Fe5CoRh2 (P42/mmc)

This crystal was derived from Fe5Rh3 (Im-3m; itself a constructed crystal) by replacing 33.3% of the Rh by Co in an ordered pattern, then rearranging the Co and Rh atoms into a pattern of space group P42/mmc.

Method
Our DFT code relaxed the cell in PBEsol, with our DFT code's soft PAW datasets, plane waves to 420 eV, Gaussian smearing of 0.1 eV. That geometry also served for the hybrid HSE06 (our DFT code). A copy was also relaxed with the machine-learned potential MACE-MPA-0.

Computing times, on virtual CPUs of a shared AMD EPYC server
Method | k-points | One run
PBEsol (our DFT code) | 6×6×6 | 85 s on 2 CPUs
r2SCAN (VASP) | 6×6×6 | not given
HSE06 (our DFT code) | 6×6×6 | 90 s on 16 CPUs
MACE-MPA-0 | n/a | under 1 s on 1 CPU
PBEsol+DMFT (w2dynamics) | 6×6×6 | not given
One run is the wall time to compute the 16-atom cell from scratch, at fixed geometry with those k-points, plus any analysis of its bands, orbitals and charges, which differs between methods. DMFT's k-points and times are for primitive cells, which can have fewer atoms, and one run covers its bands and all the iterations of its loop.

HSE06 tends to make a metal's bands too wide and its moments too large, so a GGA is often nearer to measurement. The spins were started parallel, and another order may lie lower. The k-mesh alone can make changes of about 3% in the density of states, so its trend here is hardly resolved.

Structure
The crystal is tetragonal (P42/mmc). Its primitive cell in POSCAR format:
Fe5CoRh2
1.0
0 0 -5.7777
0 5.7917 0
5.7917 0 0
Fe Co Rh
10 2 4
Direct
0 0 0
0.5 0.5 0.5
0.75 0.2421 0.2579
0.25 0.7579 0.7421
0.75 0.2421 0.7421
0.25 0.7579 0.2579
0.25 0.2421 0.2579
0.75 0.7579 0.7421
0.75 0.7579 0.2579
0.25 0.2421 0.7421
0 0 0.5
0.5 0 0.5
0.5 0.5 0
0 0.5 0
0.5 0 0
0 0.5 0.5

Stability
At 0 K, PBEsol finds no imaginary vibration at the zone centre.

Properties
Formation energy (eV/atom): PBEsol gives 0.012, MACE-MPA-0 gives −0.032
Spin moment per atom (μB): PBEsol gives 2.22, HSE06 gives 2.38
Volume per atom (Å³): PBEsol gives 12.11, MACE-MPA-0 gives 12.75
Bulk modulus (GPa): PBEsol gives 217, MACE-MPA-0 gives 202

It has no band gap in PBEsol, and the states at the Fermi level are mainly Fe d. It has none in HSE06 either. Dynamical mean-field theory (PBEsol+DMFT in w2dynamics; U = 7.3 eV and J = 0.88 eV on Co d; U = 6.6 eV and J = 0.82 eV on Fe d; U = 4.5 eV and J = 0.67 eV on Rh d) describes the paramagnet at 600 K. Such results depend on U and J. The paramagnet is a bad metal, in which d electrons of Fe scatter too strongly to form quasiparticles, so it has no mass enhancement. It has unscreened d moments of up to 2.5 μB.